Relaxed structures: Fd-3m LiGa(111) on Fm-3m Na2Te(111)

4 cells of LiGa(111) on 3 of Na2Te(111), with [1-10] along [1-21]; the film is strained by +1.9% and +1.9% in the plane and −0.1% along its normal. The learned potential PET-MAD placed the film on the substrate, for up to three pairs of terminations. DFT then relaxed up to 6 Å on each side of the interface, with the rest of the substrate held and the rest of the film rigid, and the same atoms of each slab alone.

The interface (32 Ga, 32 Li, 30 Na and 15 Te atoms), relaxed in r2SCAN+rVV10:
109
Lattice="0 8.8469 0 -7.6616 -4.4234 0 0 0 48" pbc="T T F"
Na -5.106 -2.946 6.996
Na -7.659 1.477 6.996
Na -2.552 1.477 6.996
Te -7.657 -1.472 7.865
Te -2.55 -1.472 7.865
Te -5.104 2.951 7.865
Na -7.655 -4.418 8.965
Na -5.101 0.006 8.965
Na -2.547 4.429 8.965
Na -5.112 2.946 11.028
Na -0.004 2.945 11.028
Na -2.558 7.369 11.028
Te -5.108 0 12.076
Te 0 0 12.076
Te -2.554 4.423 12.076
Na -5.108 -2.949 13.119
Na -2.554 1.475 13.119
Na 0 5.898 13.119
Na -5.108 0 15.204
Na 0 0 15.204
Na -2.554 4.423 15.204
Te -5.108 -2.949 16.247
Te -2.554 1.475 16.247
Te 0 5.898 16.247
Na -2.554 -1.475 17.289
Na -5.108 2.949 17.289
Na 0 2.949 17.289
Na -5.108 -2.949 19.375
Na -2.554 1.475 19.375
Na 0 5.898 19.375
Te -2.554 -1.474 20.417
Te -5.108 2.949 20.417
Te 0 2.949 20.417
Na -5.128 0 21.444
Na -2.57 4.43 21.369
Na -7.621 4.434 21.49
Na -2.51 -1.379 23.502
Na -0.076 2.949 23.507
Na -5.07 2.919 23.609
Te -2.545 4.462 24.393
Te -5.23 0.018 24.549
Te -7.601 -4.342 24.787
Na -4.876 -2.816 25.379
Na -0.176 5.864 25.853
Na -2.783 0.803 26.28
Li -7.597 -2.394 26.888
Li -2.984 3.978 26.997
Li -5.604 -0.103 27.395
Li -6.157 3.935 27.381
Ga -4.722 -2.536 28.465
Ga -0.679 4.145 28.502
Ga -4.536 2.112 28.564
Li -2.095 6.393 28.645
Ga -0.812 -0.134 28.707
Ga -7.166 1.955 29.337
Ga -3.417 -0.257 29.359
Ga -7.155 -2.46 29.482
Ga -3.378 4.215 29.589
Li -2.049 2.004 30.05
Li -5.927 -0.218 30.282
Li -5.952 4.189 30.296
Li -4.355 -2.407 31.085
Li -0.929 4.493 31.105
Li -4.568 2.033 31.212
Li -0.957 -0.411 31.262
Ga -7.176 -2.397 32.126
Ga -7.118 2.038 32.142
Ga -3.382 -0.161 32.152
Ga -3.34 4.24 32.215
Ga -5.911 -0.209 33.031
Ga -2.08 2.003 33.031
Ga -5.911 4.215 33.031
Ga -2.08 6.426 33.031
Li -4.634 -2.421 33.913
Li -0.803 -0.209 33.913
Li -4.634 2.003 33.913
Li -0.803 4.215 33.913
Li -7.187 -2.421 34.797
Li -3.356 -0.209 34.797
Li -7.187 2.003 34.797
Li -3.356 4.214 34.797
Ga -5.911 -0.209 35.68
Ga -2.08 2.003 35.68
Ga -5.911 4.214 35.68
Ga -2.08 6.426 35.68
Ga -4.637 -2.423 36.578
Ga -0.806 -0.211 36.578
Ga -4.637 2.001 36.578
Ga -0.806 4.213 36.578
Li -7.196 -2.423 37.431
Li -3.365 -0.211 37.431
Li -7.196 2 37.431
Li -3.365 4.212 37.431
Li -5.915 -0.211 38.384
Li -2.084 2.001 38.384
Li -5.915 4.213 38.384
Li -2.084 6.425 38.384
Ga -4.636 -2.422 39.38
Ga -0.805 -0.211 39.38
Ga -4.636 2.001 39.38
Ga -0.805 4.213 39.38
Ga -7.191 -2.421 40.085
Ga -3.36 -0.209 40.085
Ga -7.191 2.003 40.085
Ga -3.36 4.215 40.085
Li -5.917 -0.207 41.096
Li -2.086 2.005 41.096
Li -5.917 4.217 41.096
Li -2.086 6.428 41.096

The strained slab of Fd-3m LiGa(111) alone (32 Ga and 32 Li atoms), relaxed in r2SCAN+rVV10:
64
Lattice="0 8.8469 0 -7.6616 -4.4234 0 0 0 26.88" pbc="T T F"
Li -5.907 -0.183 6.543
Li -2.077 2.028 6.543
Li -5.908 4.241 6.543
Li -2.077 6.453 6.544
Ga -4.624 -2.383 7.631
Ga -0.794 -0.171 7.63
Ga -4.625 2.04 7.63
Ga -0.793 4.252 7.63
Ga -7.206 -2.431 8.359
Ga -3.376 -0.219 8.358
Ga -7.207 1.993 8.359
Ga -3.375 4.204 8.357
Li -5.915 -0.192 9.337
Li -2.083 2.018 9.337
Li -5.913 4.23 9.337
Li -2.086 6.441 9.337
Li -4.63 -2.386 10.332
Li -0.796 -0.178 10.331
Li -4.627 2.036 10.332
Li -0.797 4.248 10.331
Ga -7.172 -2.369 11.196
Ga -3.34 -0.157 11.195
Ga -7.171 2.054 11.196
Ga -3.341 4.267 11.195
Ga -5.913 -0.19 12.117
Ga -2.083 2.022 12.117
Ga -5.913 4.234 12.117
Ga -2.083 6.446 12.117
Li -4.637 -2.401 12.999
Li -0.806 -0.19 12.999
Li -4.637 2.022 12.999
Li -0.806 4.234 12.999
Li -7.19 -2.401 13.883
Li -3.359 -0.19 13.883
Li -7.19 2.022 13.883
Li -3.359 4.234 13.883
Ga -5.914 -0.19 14.766
Ga -2.083 2.022 14.766
Ga -5.914 4.234 14.766
Ga -2.083 6.445 14.766
Ga -4.64 -2.403 15.664
Ga -0.809 -0.192 15.664
Ga -4.64 2.02 15.664
Ga -0.809 4.232 15.664
Li -7.199 -2.404 16.517
Li -3.368 -0.192 16.517
Li -7.199 2.019 16.517
Li -3.368 4.231 16.517
Li -5.918 -0.191 17.47
Li -2.087 2.02 17.47
Li -5.918 4.232 17.47
Li -2.087 6.444 17.47
Ga -4.639 -2.403 18.466
Ga -0.808 -0.192 18.466
Ga -4.639 2.02 18.466
Ga -0.808 4.232 18.466
Ga -7.194 -2.401 19.171
Ga -3.363 -0.19 19.171
Ga -7.194 2.022 19.171
Ga -3.363 4.234 19.171
Li -5.919 -0.188 20.182
Li -2.088 2.024 20.182
Li -5.919 4.236 20.182
Li -2.088 6.447 20.182
